Relaxed point defects in InAl6Cu7O14 (P63/m)

Each is one defect in a periodic cell, named by the atoms that it adds and removes. Nearby atoms may have rearranged, and its site needn't be the most stable one. Unless it was free, the lattice is the bulk crystal's, which may come from another functional.

One interstitial In atom (Al36Cu42In7O84, charge +2, atomic moments summing to 0.9 μB), loosely relaxed in r2SCAN:
169
Lattice="0 0 11.3358 11.5668 6.6781 0 0 13.3562 0" pbc="T T T"
Al 4.438 3.772 0.009
Al 1.624 4.735 0.001
Al 6.656 5.719 0.001
In 3.85 6.677 0.005
Al 1.046 7.628 0.009
Al 6.082 8.64 0.009
Al 3.284 9.585 0
Al 8.276 10.458 0.005
In 7.707 13.354 -0.001
Al 4.915 14.317 0.005
Al 9.941 15.3 0.005
O 0.581 1.702 0.913
O 9.802 6.336 0.911
O 1.179 12.003 0.913
O 2.765 3.5 0.985
O 0.001 4.443 0.962
O 7.719 4.459 0.963
O 5.088 5.266 1.01
O 2.013 6.318 1.011
O 7.15 7.326 0.985
O 4.461 8.454 1.009
O 1.646 9.212 0.986
O 9.369 9.197 0.964
O 6.625 10.191 0.984
O 3.845 11.136 0.961
O 8.941 11.945 1.003
O 5.87 12.999 1.005
O 3.276 14.002 0.963
O 10.995 14.002 0.983
O 8.319 15.13 1.002
O 5.509 15.88 0.983
O 10.486 16.877 0.964
In 11.56 6.684 2.398
Cu 0.79 2.273 2.815
Cu 2.871 3.575 2.843
Cu 9.198 6.23 2.816
Cu 7.033 7.383 2.844
Cu 4.458 8.425 2.849
Cu 1.656 9.086 2.843
Cu 9.351 9.228 2.824
Cu 6.619 10.187 2.846
Cu 3.987 11.099 2.841
Cu 11.527 11.263 2.842
Cu 1.57 11.541 2.814
Cu 8.916 11.973 2.842
Cu 5.906 13.007 2.843
Cu 3.312 14.003 2.823
Cu 11 13.999 2.846
Cu 8.308 15.094 2.842
Cu 5.511 15.887 2.846
Cu 10.467 16.844 2.824
Cu 7.616 17.707 2.842
Cu 5.065 5.284 2.85
Cu 2.039 6.329 2.851
O 0.624 1.824 4.66
O 2.786 3.525 4.699
O 7.691 4.443 4.719
O -0.001 4.476 4.718
O 5.082 5.271 4.688
O 2.021 6.32 4.687
O 9.675 6.311 4.661
O 7.119 7.332 4.7
O 4.46 8.447 4.687
O 1.657 9.182 4.699
O 9.357 9.209 4.681
O 6.626 10.186 4.705
O 3.872 11.12 4.718
O 1.264 11.905 4.659
O 8.941 11.951 4.679
O 5.876 12.995 4.68
O 3.292 14.006 4.68
O 10.999 14.005 4.705
O 8.313 15.127 4.679
O 5.505 15.881 4.704
O 10.48 16.86 4.681
In 0.002 0.002 5.628
Al 2.241 1.96 5.66
Al 4.432 3.772 5.681
Al 1.624 4.739 5.686
Al 6.65 5.718 5.687
In 3.853 6.68 5.702
Al 1.049 7.632 5.681
Al 8.746 7.643 5.661
Al 6.082 8.633 5.682
Al 3.288 9.581 5.687
Al 10.994 9.604 5.666
Al 0.574 10.435 5.66
Al 8.282 10.453 5.664
Al 5.484 11.406 5.685
Al 2.816 12.391 5.666
Al 10.512 12.406 5.685
In 7.711 13.356 5.688
Al 4.907 14.315 5.664
Al 9.941 15.306 5.663
Al 7.132 16.26 5.685
Al 9.319 18.079 5.666
O 3.853 2.223 6.614
O 1.084 3.179 6.634
O 6.056 4.156 6.648
O 0.567 6.034 6.648
O 8.271 6.03 6.635
O 10.34 8.087 6.612
O 7.714 8.908 6.614
O 4.938 9.849 6.648
O 2.208 10.829 6.634
O 9.915 10.835 6.634
O 4.423 12.709 6.633
O 1.831 13.715 6.613
O 11.562 15.586 6.613
O 8.792 16.528 6.633
O 10.96 18.27 6.612
O 3.247 4.9 6.677
O 5.698 7.043 6.678
O 2.618 8.094 6.678
O 7.104 11.58 6.667
O 9.552 13.723 6.667
O 6.472 14.77 6.666
Cu 10.279 8.156 8.437
Cu 1.922 13.732 8.437
Cu 10.928 18.184 8.437
Cu 3.876 2.245 8.503
Cu 1.095 3.201 8.5
Cu 6.063 4.149 8.516
Cu 3.25 4.911 8.52
Cu 0.559 6.033 8.516
Cu 8.248 6.028 8.501
Cu 5.689 7.041 8.521
Cu 2.625 8.086 8.521
Cu 0.002 8.878 8.503
Cu 7.684 8.916 8.503
Cu 4.942 9.857 8.516
Cu 2.22 10.809 8.5
Cu 9.916 10.849 8.501
Cu 7.105 11.592 8.509
Cu 4.436 12.701 8.5
Cu 9.542 13.718 8.509
Cu 6.482 14.765 8.509
Cu 8.779 16.521 8.501
O 10.27 8.166 10.277
O 1.934 13.736 10.276
O 10.927 18.171 10.278
O 3.871 2.237 10.396
O 1.083 3.17 10.374
O 6.065 4.16 10.383
O 3.248 4.9 10.363
O 0.568 6.025 10.384
O 8.281 6.034 10.374
O 5.698 7.044 10.365
O 2.618 8.094 10.364
O 0 8.886 10.395
O 7.694 8.916 10.395
O 4.931 9.853 10.384
O 2.201 10.836 10.373
O 9.91 10.851 10.371
O 7.102 11.584 10.351
O 4.439 12.705 10.371
O 9.55 13.718 10.353
O 6.478 14.771 10.351
O 8.781 16.515 10.372
In 0.002 0.004 10.774
Al 2.252 1.955 11.323
Al 8.745 7.656 11.324
Al 10.982 9.605 11.316
Al 0.565 10.427 11.324
Al 5.484 11.412 11.334
Al 2.824 12.401 11.316
Al 10.51 12.401 11.334
Al 7.138 16.26 11.334
Al 9.324 18.067 11.316

O in place of one Cu atom (Al36Cu41In6O85, charge -1), loosely relaxed in r2SCAN:
168
Lattice="0 0 11.3358 11.5668 6.6781 0 0 13.3562 0" pbc="T T T"
In 0.005 0.002 0.035
Al 2.231 1.951 0.012
Al 4.431 3.765 0
In 3.852 6.679 0.036
Al 1.05 7.633 0.013
Al 8.759 7.635 0.001
Al 6.091 8.63 0.003
Al 0.574 10.444 0.003
Al 8.287 10.447 0.014
In 7.71 13.351 0.038
Al 4.905 14.313 0.003
Al 9.946 15.309 0.002
O 0.002 4.452 0.885
O 7.711 4.451 0.941
O 3.856 11.129 0.945
O 0.601 1.793 0.983
O 2.779 3.511 0.957
O 5.095 5.257 0.988
O 2.003 6.301 0.982
O 9.718 6.314 0.989
O 7.139 7.324 0.962
O 4.468 8.461 0.993
O 1.651 9.197 0.969
O 9.364 9.193 0.96
O 6.631 10.187 0.97
O 1.238 11.934 0.993
O 8.964 11.939 0.984
O 5.862 12.993 0.996
O 3.285 14.005 0.968
O 10.992 14.006 0.959
O 8.321 15.138 0.99
O 5.509 15.875 0.962
O 10.485 16.867 0.963
O 0.008 4.454 2.408
Cu 0.573 1.906 2.836
Cu 2.763 3.508 2.835
Cu 7.711 4.451 2.833
Cu 5.083 5.25 2.832
Cu 1.911 6.214 2.836
Cu 9.718 6.329 2.833
Cu 7.156 7.331 2.834
Cu 4.472 8.46 2.837
Cu 1.639 9.191 2.841
Cu 9.364 9.208 2.837
Cu 6.641 10.178 2.842
Cu 3.855 11.129 2.838
Cu 1.236 11.931 2.837
Cu 9.073 11.906 2.838
Cu 5.86 12.997 2.839
Cu 3.285 14.018 2.84
Cu 11.004 13.997 2.837
Cu 8.334 15.13 2.835
Cu 5.493 15.886 2.834
Cu 10.484 16.848 2.834
O 0.611 1.79 4.683
O 2.782 3.501 4.706
O 7.711 4.451 4.723
O 5.093 5.257 4.673
O 1.998 6.312 4.683
O 9.718 6.316 4.675
O 7.135 7.323 4.702
O 4.464 8.457 4.677
O 1.652 9.202 4.709
O 9.352 9.196 4.707
O 6.626 10.185 4.709
O 3.855 11.129 4.728
O 1.237 11.939 4.677
O 8.955 11.931 4.685
O 5.867 12.992 4.679
O 3.289 14.001 4.708
O 10.998 14.014 4.708
O 8.321 15.136 4.676
O 5.512 15.873 4.702
O 10.486 16.87 4.703
O 0 4.451 4.842
In 0.005 0.015 5.636
In 3.841 6.673 5.634
In 7.722 13.343 5.64
Al 2.232 1.951 5.669
Al 4.421 3.763 5.66
Al 1.591 4.72 5.67
Al 6.656 5.718 5.671
Al 1.048 7.634 5.67
Al 8.76 7.645 5.661
Al 6.084 8.625 5.668
Al 3.282 9.585 5.676
Al 11.004 9.618 5.67
Al 8.286 10.446 5.671
Al 0.572 10.451 5.667
Al 5.479 11.404 5.677
Al 2.805 12.398 5.676
Al 10.539 12.372 5.671
Al 4.911 14.312 5.667
Al 9.95 15.302 5.662
Al 7.141 16.261 5.671
Al 9.334 18.086 5.671
O 6.061 4.15 6.634
O 8.275 6.031 6.634
O 0 8.917 6.619
O 7.699 8.898 6.619
O 4.937 9.848 6.641
O 2.205 10.833 6.64
O 4.424 12.706 6.64
O 3.867 15.574 6.618
O 8.797 16.529 6.635
O 1.117 3.138 6.675
O 3.249 4.904 6.651
O 0.58 6.075 6.676
O 5.68 7.032 6.656
O 2.632 8.094 6.661
O 10.335 8.09 6.651
O 9.87 10.819 6.677
O 7.095 11.586 6.664
O 1.839 13.706 6.662
O 9.551 13.716 6.653
O 6.491 14.758 6.657
O 10.961 18.275 6.656
Cu 1.114 3.161 8.518
Cu 6.063 4.139 8.497
Cu 3.267 4.927 8.489
Cu 8.266 6.035 8.497
Cu 0.56 6.06 8.519
Cu 5.664 7.031 8.5
Cu 2.639 8.073 8.504
Cu 10.344 8.064 8.489
Cu 0.002 8.909 8.502
Cu 7.707 8.902 8.503
Cu 4.946 9.855 8.504
Cu 2.207 10.82 8.503
Cu 9.895 10.81 8.52
Cu 7.109 11.601 8.507
Cu 4.413 12.71 8.503
Cu 1.82 13.711 8.505
Cu 9.526 13.721 8.491
Cu 6.498 14.746 8.501
Cu 3.858 15.578 8.501
Cu 8.805 16.536 8.498
Cu 10.968 18.289 8.5
O 3.266 4.911 10.333
O 5.688 7.038 10.347
O 2.627 8.085 10.35
O 10.333 8.071 10.334
O 1.835 13.715 10.35
O 9.535 13.727 10.335
O 6.484 14.76 10.347
O 10.964 18.267 10.347
O 1.085 3.181 10.372
O 6.063 4.15 10.363
O 0.558 6.025 10.372
O 8.276 6.03 10.363
O 0.002 8.904 10.388
O 7.71 8.905 10.389
O 4.94 9.85 10.369
O 2.206 10.83 10.368
O 9.926 10.826 10.374
O 7.107 11.587 10.353
O 4.423 12.707 10.369
O 3.856 15.578 10.388
O 8.797 16.529 10.364
Al 1.656 4.734 11.311
Al 6.661 5.717 11.327
Al 3.282 9.586 11.333
Al 10.985 9.555 11.313
Al 5.479 11.404 11.334
Al 2.807 12.397 11.333
Al 10.497 12.422 11.313
Al 7.14 16.264 11.328
Al 9.333 18.084 11.328

O in place of one Cu atom (Al36Cu41In6O85, charge -3), loosely relaxed in r2SCAN:
168
Lattice="0 0 11.3358 11.5668 6.6781 0 0 13.3562 0" pbc="T T T"
Al 4.443 3.786 0.003
Al 1.643 4.785 0.022
Al 3.294 9.607 0
Al 11.015 9.615 0.043
Al 0.593 10.465 0.021
Al 5.494 11.422 -0.001
Al 2.825 12.424 0.012
In 7.733 13.369 0.018
Al 4.929 14.33 0.003
Al 9.976 15.323 0.01
In 3.832 6.691 0.118
Al 1.086 7.633 0.055
O 0.671 1.75 0.919
O 0.02 4.509 0.894
O 7.734 4.471 0.932
O 7.139 7.329 0.941
O 9.305 9.2 0.885
O 6.628 10.21 0.949
O 2.809 3.515 0.968
O 5.132 5.26 0.995
O 2.018 6.337 0.986
O 9.742 6.341 0.966
O 4.489 8.498 1.005
O 1.671 9.24 0.988
O 3.868 11.156 0.95
O 1.241 11.974 0.992
O 8.955 11.954 0.969
O 5.891 13.013 0.99
O 3.331 14.02 0.958
O 10.998 14.035 0.977
O 8.336 15.159 0.986
O 5.538 15.891 0.959
O 10.497 16.89 0.97
Cu 0.838 1.521 2.794
Cu 2.822 3.458 2.839
Cu 7.751 4.482 2.823
Cu 0.042 4.724 2.81
Cu 5.179 5.237 2.831
Cu 9.767 6.359 2.827
Cu 7.17 7.374 2.828
Cu 4.523 8.543 2.841
Cu 9.042 9.17 2.776
Cu 6.667 10.176 2.841
Cu 3.852 11.162 2.843
Cu 8.967 11.962 2.818
Cu 5.876 13.012 2.833
Cu 3.277 14.036 2.848
Cu 8.358 15.148 2.829
Cu 5.521 15.894 2.83
Cu 10.505 16.873 2.839
Cu 1.657 9.302 2.851
Cu 1.218 12.092 2.856
Cu 11.008 13.958 2.855
O 10.949 9.506 3.038
O 0.789 1.66 4.71
O 2.844 3.518 4.699
O 7.739 4.469 4.712
O 5.134 5.26 4.663
O 2.015 6.325 4.728
O 9.75 6.339 4.682
O 7.117 7.321 4.715
O 4.472 8.497 4.674
O 1.669 9.237 4.709
O 9.145 9.193 4.709
O 6.597 10.215 4.726
O 3.853 11.156 4.731
O 1.23 11.986 4.714
O 8.95 11.952 4.661
O 5.893 13.01 4.673
O 3.35 14.012 4.73
O 11 14.026 4.725
O 8.346 15.155 4.67
O 5.555 15.887 4.697
O 10.506 16.887 4.704
O 0.042 4.554 4.786
Al 10.965 9.541 4.81
In 3.835 6.688 5.562
Al 1.079 7.618 5.648
In 7.746 13.358 5.634
Al 2.288 1.988 5.726
Al 4.459 3.786 5.663
Al 1.652 4.76 5.709
Al 6.659 5.733 5.671
Al 8.739 7.657 5.685
Al 6.072 8.642 5.675
Al 3.285 9.606 5.692
Al 0.591 10.47 5.667
Al 8.272 10.469 5.729
Al 5.479 11.423 5.673
Al 2.823 12.428 5.676
Al 10.524 12.384 5.748
Al 4.947 14.326 5.665
Al 9.978 15.321 5.666
Al 7.173 16.28 5.663
Al 9.352 18.112 5.654
In 0.018 0.05 5.8
O 6.102 4.16 6.63
O 8.273 6.038 6.63
O 10.288 8.115 6.609
O 0.027 8.928 6.62
O 4.927 9.872 6.649
O 4.457 12.719 6.645
O 3.941 15.591 6.627
O 8.817 16.551 6.628
O 1.286 3.212 6.677
O 3.343 4.936 6.674
O 0.562 6.077 6.696
O 5.657 7.039 6.653
O 2.653 8.126 6.673
O 7.647 8.908 6.653
O 2.216 10.86 6.65
O 9.789 10.952 6.678
O 7.072 11.623 6.666
O 1.915 13.716 6.706
O 9.546 13.771 6.67
O 6.529 14.774 6.651
O 10.962 18.264 6.674
Cu 10.347 8.188 8.447
Cu 3.906 2.26 8.505
Cu 1.15 3.215 8.497
Cu 6.085 4.157 8.494
Cu 3.331 4.956 8.513
Cu 8.263 6.046 8.489
Cu 0.563 6.093 8.524
Cu 5.607 7.029 8.502
Cu 2.673 8.102 8.517
Cu 0.042 8.908 8.512
Cu 7.656 8.905 8.503
Cu 4.934 9.878 8.508
Cu 2.22 10.841 8.515
Cu 9.911 10.85 8.493
Cu 7.097 11.639 8.501
Cu 4.451 12.712 8.506
Cu 1.912 13.718 8.52
Cu 9.539 13.754 8.508
Cu 6.53 14.764 8.494
Cu 8.822 16.549 8.494
Cu 10.965 18.248 8.509
O 10.346 8.116 10.303
O 7.112 11.608 10.338
O 1.892 13.718 10.337
O 9.559 13.748 10.348
O 6.506 14.779 10.34
O 10.974 18.269 10.345
O 1.116 3.21 10.361
O 6.085 4.164 10.361
O 3.292 4.925 10.354
O 8.285 6.047 10.351
O 0.57 6.087 10.357
O 5.656 7.043 10.354
O 2.656 8.127 10.36
O 0.029 8.927 10.406
O 7.674 8.911 10.357
O 4.939 9.876 10.37
O 2.219 10.86 10.38
O 9.922 10.852 10.352
O 4.453 12.719 10.37
O 3.889 15.596 10.386
O 8.817 16.544 10.363
In 0.019 0.031 11.284
Al 2.254 1.978 11.321
Al 6.665 5.738 11.317
Al 8.765 7.663 11.305
Al 6.086 8.641 11.33
Al 8.291 10.458 11.307
Al 10.541 12.414 11.315
Al 7.161 16.283 11.324
Al 9.349 18.106 11.332

O in place of one Cu atom (Al36Cu41In6O85, charge -2, atomic moments summing to 1 μB), loosely relaxed in r2SCAN:
168
Lattice="0 0 11.3358 11.5668 6.6781 0 0 13.3562 0" pbc="T T T"
Al 4.446 3.783 0.004
Al 1.649 4.78 0.007
Al 6.09 8.636 0.004
Al 3.298 9.605 0.007
Al 0.596 10.46 0.02
Al 5.496 11.42 0.003
Al 2.825 12.421 0.011
In 7.735 13.367 0.005
Al 4.928 14.329 0.006
Al 9.975 15.318 0.004
In 3.838 6.69 0.134
Al 1.09 7.629 0.054
O 0.648 1.773 0.928
O 0.022 4.492 0.897
O 9.333 9.194 0.893
O 7.737 17.822 0.941
O 2.803 3.513 0.965
O 5.132 5.255 1.008
O 2.009 6.324 0.994
O 9.745 6.338 0.968
O 7.151 7.332 0.958
O 4.493 8.497 1.02
O 1.672 9.234 0.993
O 6.647 10.205 0.962
O 3.872 11.156 0.958
O 8.968 11.943 0.957
O 1.242 11.972 0.994
O 5.896 13.009 0.992
O 3.32 14.021 0.962
O 10.998 14.019 0.977
O 8.34 15.148 0.985
O 5.537 15.886 0.966
O 10.5 16.883 0.971
Cu 0.755 1.65 2.8
Cu 2.835 3.46 2.835
Cu 0.131 4.684 2.814
Cu 5.17 5.23 2.843
Cu 9.751 6.33 2.823
Cu 7.154 7.341 2.838
Cu 9.088 9.126 2.788
Cu 6.642 10.19 2.839
Cu 8.95 11.973 2.804
Cu 5.876 13.017 2.834
Cu 3.258 14.041 2.846
Cu 10.997 14.011 2.842
Cu 8.348 15.143 2.827
Cu 5.522 15.891 2.836
Cu 10.502 16.876 2.839
Cu 7.743 17.821 2.832
Cu 4.514 8.54 2.854
Cu 1.663 9.299 2.855
Cu 3.846 11.165 2.85
Cu 1.221 12.061 2.851
O 10.853 9.694 3.153
O 8.956 11.953 4.647
O 0.738 1.708 4.694
O 2.84 3.526 4.695
O 7.732 4.463 4.721
O 0.098 4.615 4.744
O 5.128 5.26 4.675
O 9.736 6.327 4.673
O 2.037 6.353 4.716
O 7.104 7.313 4.716
O 4.477 8.503 4.686
O 9.122 9.15 4.693
O 1.672 9.244 4.713
O 6.599 10.214 4.714
O 3.855 11.16 4.738
O 1.234 11.982 4.702
O 5.885 13.008 4.674
O 3.331 14.017 4.724
O 11.008 14.04 4.704
O 8.346 15.154 4.668
O 5.546 15.885 4.703
O 10.504 16.887 4.703
Al 10.937 9.621 5.108
In 3.843 6.696 5.583
Al 1.095 7.635 5.647
In 7.74 13.362 5.624
In 0.014 0.046 5.741
Al 2.264 1.992 5.703
Al 4.453 3.785 5.669
Al 1.672 4.789 5.694
Al 6.655 5.725 5.683
Al 8.73 7.641 5.682
Al 6.073 8.641 5.686
Al 3.288 9.614 5.699
Al 0.591 10.473 5.671
Al 8.265 10.454 5.688
Al 5.481 11.426 5.679
Al 2.817 12.432 5.681
Al 10.548 12.414 5.701
Al 4.933 14.328 5.667
Al 9.977 15.323 5.666
Al 7.167 16.276 5.67
Al 9.349 18.104 5.66
O 1.196 3.223 6.622
O 6.095 4.156 6.64
O 8.276 6.036 6.635
O 10.306 8.132 6.579
O 0.024 8.928 6.618
O 9.909 10.839 6.554
O 4.453 12.724 6.648
O 3.912 15.595 6.626
O 8.818 16.542 6.632
O 3.326 4.931 6.678
O 0.569 6.092 6.685
O 5.664 7.039 6.669
O 2.658 8.136 6.683
O 7.655 8.908 6.653
O 4.937 9.881 6.656
O 2.214 10.868 6.655
O 7.109 11.612 6.657
O 1.888 13.728 6.693
O 9.554 13.741 6.653
O 6.52 14.77 6.653
O 10.963 18.275 6.668
Cu 10.36 8.165 8.427
Cu 9.972 10.803 8.429
Cu 3.894 2.254 8.506
Cu 1.118 3.22 8.465
Cu 6.085 4.153 8.505
Cu 3.326 4.955 8.518
Cu 8.265 6.041 8.496
Cu 0.564 6.093 8.516
Cu 5.615 7.029 8.521
Cu 2.678 8.104 8.527
Cu 0.042 8.908 8.513
Cu 7.663 8.902 8.507
Cu 4.944 9.881 8.518
Cu 2.22 10.844 8.52
Cu 7.113 11.626 8.495
Cu 4.444 12.719 8.512
Cu 1.888 13.721 8.513
Cu 9.547 13.74 8.493
Cu 6.524 14.763 8.496
Cu 8.824 16.546 8.498
Cu 10.971 18.26 8.506
O 1.117 3.204 10.339
O 10.349 8.105 10.287
O 9.929 10.844 10.318
O 7.115 11.6 10.336
O 1.883 13.721 10.338
O 9.564 13.742 10.336
O 6.505 14.777 10.342
O 10.976 18.266 10.346
O 6.087 4.162 10.37
O 3.296 4.926 10.359
O 8.285 6.043 10.359
O 0.573 6.076 10.352
O 5.663 7.041 10.372
O 2.661 8.12 10.372
O 0.031 8.918 10.408
O 7.684 8.906 10.366
O 4.948 9.872 10.381
O 2.223 10.856 10.385
O 4.451 12.72 10.375
O 3.888 15.595 10.388
O 8.818 16.539 10.365
In 0.02 0.028 11.292
Al 2.252 1.975 11.319
Al 6.667 5.733 11.327
Al 8.772 7.655 11.302
Al 11.021 9.61 11.326
Al 8.3 10.453 11.298
Al 10.543 12.408 11.297
Al 7.162 16.278 11.328
Al 9.351 18.099 11.332

O in place of one Al atom (Al35Cu42In6O85, charge -1, atomic moments summing to 2.1 μB), loosely relaxed in r2SCAN:
168
Lattice="0 0 11.3358 11.5668 6.6781 0 0 13.3562 0" pbc="T T T"
O 3.841 11.145 0.93
O 11.014 14.052 0.95
O 2.857 3.527 0.978
O 0.111 4.66 0.982
O 5.097 5.258 0.987
O 9.704 6.322 0.995
O 2.054 6.377 0.979
O 7.056 7.28 0.95
O 4.437 8.466 0.976
O 9.009 9.098 1.015
O 1.647 9.243 0.95
O 6.553 10.198 0.953
O 8.956 11.924 1
O 1.209 11.997 0.967
O 5.925 12.989 0.974
O 3.408 13.976 0.952
O 8.34 15.116 0.977
O 5.559 15.872 0.965
O 10.486 16.887 0.955
O 7.716 17.793 0.952
O 0.972 1.572 1.113
Cu 2.854 3.507 2.828
Cu 0.039 4.529 2.787
Cu 5.09 5.259 2.822
Cu 2.017 6.34 2.807
Cu 9.714 6.273 2.826
Cu 7.121 7.306 2.807
Cu 4.437 8.453 2.809
Cu 9.118 9.145 2.81
Cu 1.642 9.246 2.806
O 10.907 9.48 2.829
Cu 6.591 10.172 2.803
Cu 3.838 11.146 2.807
Cu 1.202 11.996 2.805
Cu 8.895 12 2.819
Cu 5.918 13.001 2.809
Cu 3.329 14.002 2.811
Cu 11.016 14.013 2.804
Cu 8.329 15.108 2.814
Cu 5.536 15.887 2.821
Cu 10.476 16.876 2.815
Cu 7.716 17.792 2.826
Cu 0.812 1.681 2.87
O 0.67 1.736 4.724
O 2.783 3.508 4.699
O 0.024 4.489 4.716
O 7.709 4.452 4.719
O 5.087 5.261 4.669
O 2.014 6.32 4.656
O 9.727 6.315 4.676
O 7.126 7.317 4.681
O 4.453 8.454 4.654
O 1.644 9.21 4.677
O 9.257 9.186 4.697
O 6.609 10.189 4.677
O 3.849 11.136 4.698
O 8.94 11.946 4.661
O 1.223 11.955 4.662
O 5.876 12.998 4.657
O 3.298 14.008 4.688
O 10.997 14.007 4.68
O 8.321 15.133 4.665
O 5.512 15.88 4.692
O 10.48 16.871 4.689
Al 1.048 7.643 5.645
Al 6.074 8.63 5.645
Al 10.987 9.588 5.577
Al 0.567 10.453 5.647
Al 9.945 15.31 5.65
Al 2.247 1.951 5.692
Al 4.431 3.768 5.659
Al 1.624 4.731 5.676
Al 6.655 5.716 5.665
In 3.847 6.681 5.653
Al 8.741 7.637 5.656
Al 3.275 9.592 5.65
Al 8.265 10.446 5.659
Al 5.472 11.409 5.65
Al 2.806 12.401 5.652
Al 10.52 12.397 5.661
In 0 13.355 5.709
In 7.714 13.355 5.66
Al 4.913 14.314 5.651
Al 7.141 16.266 5.665
Al 9.33 18.087 5.667
O 1.082 3.181 6.633
O 6.06 4.155 6.63
O 0.573 6.049 6.625
O 8.271 6.035 6.632
O 5.683 7.038 6.64
O 2.619 8.098 6.636
O 10.32 8.118 6.615
O -0.001 8.909 6.597
O 7.674 8.901 6.609
O 4.925 9.852 6.611
O 2.199 10.838 6.614
O 9.917 10.823 6.596
O 7.096 11.581 6.642
O 4.432 12.706 6.615
O 9.557 13.718 6.646
O 6.484 14.768 6.647
O 3.869 15.581 6.615
O 8.794 16.526 6.629
O 3.251 4.907 6.656
O 1.865 13.703 6.667
O 10.953 18.254 6.668
Cu 1.165 3.168 8.503
Cu 6.07 4.14 8.5
Cu 3.266 4.906 8.503
Cu 0.573 6.049 8.484
Cu 8.252 6.024 8.507
Cu 5.668 7.033 8.483
Cu 2.618 8.106 8.481
Cu 10.238 8.085 8.454
Cu 0.002 8.932 8.489
Cu 7.647 8.9 8.482
Cu 4.922 9.861 8.48
Cu 2.203 10.844 8.485
Cu 9.889 10.838 8.466
Cu 7.085 11.578 8.489
Cu 4.435 12.699 8.485
Cu 1.888 13.701 8.5
Cu 9.572 13.729 8.493
Cu 6.508 14.763 8.491
Cu 3.891 15.582 8.507
Cu 8.814 16.542 8.5
Cu 10.953 18.294 8.521
O 10.127 7.899 10.21
O 9.745 11.009 10.248
O 1.336 3.157 10.295
O 3.304 4.922 10.333
O 0.6 6.05 10.324
O 5.667 7.032 10.315
O 2.616 8.116 10.315
O 7.625 8.9 10.335
O 4.9 9.85 10.339
O 2.203 10.861 10.346
O 7.063 11.572 10.321
O 4.45 12.703 10.343
O 1.885 13.716 10.314
O 9.591 13.761 10.326
O 6.532 14.757 10.328
O 6.075 4.138 10.362
O 8.217 5.984 10.367
O 0.013 8.95 10.367
O 3.944 15.568 10.383
O 8.814 16.541 10.361
O 10.967 18.33 10.353
Al 2.292 1.962 11.31
Al 4.454 3.765 11.335
Al 1.602 4.662 11.304
Al 6.643 5.701 11.325
In 3.848 6.687 11.319
In 11.531 6.909 11.311
Al 1.05 7.648 11.323
Al 8.714 7.639 11.311
Al 6.065 8.64 11.326
Al 3.264 9.606 11.307
Al 8.353 10.408 11.288
Al 0.565 10.519 11.326
Al 5.476 11.407 11.316
Al 10.546 12.295 11.288
Al 2.795 12.431 11.329
In 7.769 13.313 11.287
Al 4.966 14.3 11.328
Al 9.968 15.317 11.332
Al 7.172 16.255 11.33
Al 9.346 18.119 11.326
